Relaxed surfaces of SbSnLiZnO6 (R3)

Miller indices refer to the conventional cell with roughly a = 5.2 Å, c = 13.8 Å. A slab's termination, or an adsorbate's site, needn't be the most stable one. Unless it was free, the lattice is the bulk crystal's, which may come from another functional.

A (11-20) slab (4 Li, 24 O, 4 Sb, 4 Sn and 4 Zn atoms), relaxed in r2SCAN+rVV10 with the first 16 atoms held:
40
Lattice="5.4801 0 0 0.5662 7.5259 0 0 0 24.0857" pbc="T T F"
O 5.707 5.663 10.056
Li 3.266 2.132 10.778
Sn 0.302 3.775 10.778
Zn 3.521 5.877 10.778
Sb 6.004 7.499 10.778
O 5.452 1.82 11.488
O 3.921 4.164 11.684
O 2.136 6.898 11.756
O 4.922 6.865 12.329
O 1.215 4.15 12.544
O 2.684 1.9 12.65
Sn 2.759 0.012 13.373
Zn 0.498 2.114 13.373
Sb 2.981 3.736 13.373
Li 0.809 5.895 13.373
O 2.995 5.583 14.082
O 1.465 4.607 7.081
O 4.471 0.149 7.242
O 2.107 1.951 7.47
Zn 5.566 1.671 7.824
Li 5.883 5.968 7.901
Sb 2.711 3.794 8.179
Sn 2.81 0.172 8.266
O 4.51 3.125 8.75
O 3.273 5.67 8.802
O 0.946 0.375 9.147
O 1.962 3.244 9.868
O 3.673 0.465 10.046
O 0.894 0.41 14.178
O 4.577 3.099 14.259
O 1.868 3.131 14.997
O 3.626 0.285 15.273
O 5.822 5.684 15.265
Sb 0.034 0.043 15.876
Sn 5.61 3.77 15.885
Zn 3.201 5.808 16.125
Li 3.289 2.264 16.231
O 5.346 1.84 16.613
O 3.968 4.236 16.84
O 1.984 6.981 17.013

A (11-26) slab (6 Li, 36 O, 6 Sb, 6 Sn and 6 Zn atoms), relaxed in r2SCAN+rVV10 with the first 20 atoms held:
60
Lattice="7.5472 0 0 -3.568 8.2495 0 0 0 23.6788" pbc="T T F"
Zn 2.968 1.283 10.577
Li 6.761 1.292 10.603
O 0.314 5.077 10.597
O -0.933 7.588 10.728
O 1.29 2.314 10.775
Sb -2.776 6.96 11.081
Sn 1.041 6.979 11.135
O 2.918 6.226 11.17
O 4.058 3.185 11.312
O 5.051 0.688 11.383
O 0.314 0.181 12.316
Zn -0.601 4.637 12.296
Li 3.193 4.645 12.321
O -0.933 2.692 12.446
O -2.278 5.667 12.494
Sb 4.771 2.064 12.8
O 2.918 1.329 12.889
Sn 1.041 2.083 12.854
O 0.49 6.538 13.031
O 1.483 4.041 13.101
O 6.047 0.901 6.996
O 4.214 6.729 7.117
O -0.749 7.978 7.096
Zn -1.034 2.88 7.275
Li 2.879 3.191 7.308
O 4.773 3.74 7.418
Li -1.746 5.513 7.521
Sn 0.831 0.193 7.748
O 1.046 2.134 7.698
Sb 4.475 0.268 7.843
O 0.012 4.511 7.759
Zn 3.145 6.096 8.641
O 3.786 1.697 8.877
O 2.589 4.2 8.931
O 1.467 7.147 9.01
Sn 4.629 3.626 9.444
Sb 0.725 3.66 9.353
O -1.069 2.755 9.481
O 4.986 5.604 9.604
O -3.396 8.166 9.61
Zn 3.119 7.847 13.697
Li -0.403 7.875 13.901
O 4.301 3.479 14.026
O 5.219 0.725 14.188
O 3.03 6.033 14.174
O -0.641 4.684 14.631
Sn 4.985 5.366 14.595
O 0.369 1.649 14.712
Sb 1.215 5.311 14.653
O -2.099 7.366 14.717
O 0.753 6.913 15.791
Sb 1.044 0.442 16.005
O 1.752 4.088 16.013
Sn 4.939 0.469 16.232
Zn 3.511 3.462 16.342
Li -1.243 3.71 16.429
O 4.792 4.925 16.47
O 2.718 0.981 16.65
O 6.931 0.004 16.792
O 5.007 2.276 16.838

A (11-20) slab (6 Li, 36 O, 6 Sb, 6 Sn and 6 Zn atoms), relaxed in r2SCAN+rVV10 with the first 24 atoms held:
60
Lattice="5.4801 0 0 0.5662 7.5259 0 0 0 29.2749" pbc="T T F"
O 3.921 4.164 11.684
O 2.136 6.898 11.756
O 4.922 6.865 12.329
O 1.215 4.15 12.544
O 2.684 1.9 12.65
Sn 2.759 0.012 13.373
Zn 0.498 2.114 13.373
Sb 2.981 3.736 13.373
Li 0.809 5.895 13.373
O 2.995 5.583 14.082
O 0.898 0.401 14.279
O 4.593 3.135 14.351
O 1.899 3.102 14.924
O 3.672 0.387 15.138
O 5.707 5.663 15.245
Li 3.266 2.132 15.967
Sn 0.302 3.775 15.967
Zn 3.521 5.877 15.967
Sb 6.004 7.499 15.967
O 5.452 1.82 16.677
O 3.921 4.164 16.874
O 2.136 6.898 16.946
O 4.922 6.865 17.519
O 1.215 4.15 17.733
O 1.453 4.611 7.073
O 4.468 0.168 7.247
O 2.097 1.963 7.472
Zn 5.561 1.684 7.836
Li 5.873 5.976 7.888
Sb 2.697 3.803 8.176
Sn 2.811 0.199 8.276
O 4.501 3.145 8.746
O 3.268 5.687 8.776
O 0.945 0.386 9.159
O 1.951 3.276 9.87
O 5.705 5.664 10.034
O 3.668 0.481 10.06
Zn 3.489 5.877 10.728
Li 3.218 2.164 10.844
Sn 5.744 3.787 10.764
Sb 6.004 7.494 10.789
O 5.458 1.851 11.467
O 2.671 1.889 17.892
Zn 0.56 2.122 18.502
Li 0.844 5.912 18.542
Sb 2.972 3.75 18.576
Sn 3.37 7.511 18.621
O 3.034 5.577 19.306
O 0.914 0.412 19.374
O 4.601 3.093 19.417
O 1.895 3.153 20.205
O 5.857 5.69 20.445
O 3.638 0.279 20.506
Sn 5.613 3.771 21.045
Sb 0.056 0.049 21.071
Zn 3.19 5.794 21.369
Li 3.302 2.278 21.455
O 5.37 1.848 21.8
O 3.99 4.228 22.035
O 1.984 6.982 22.232
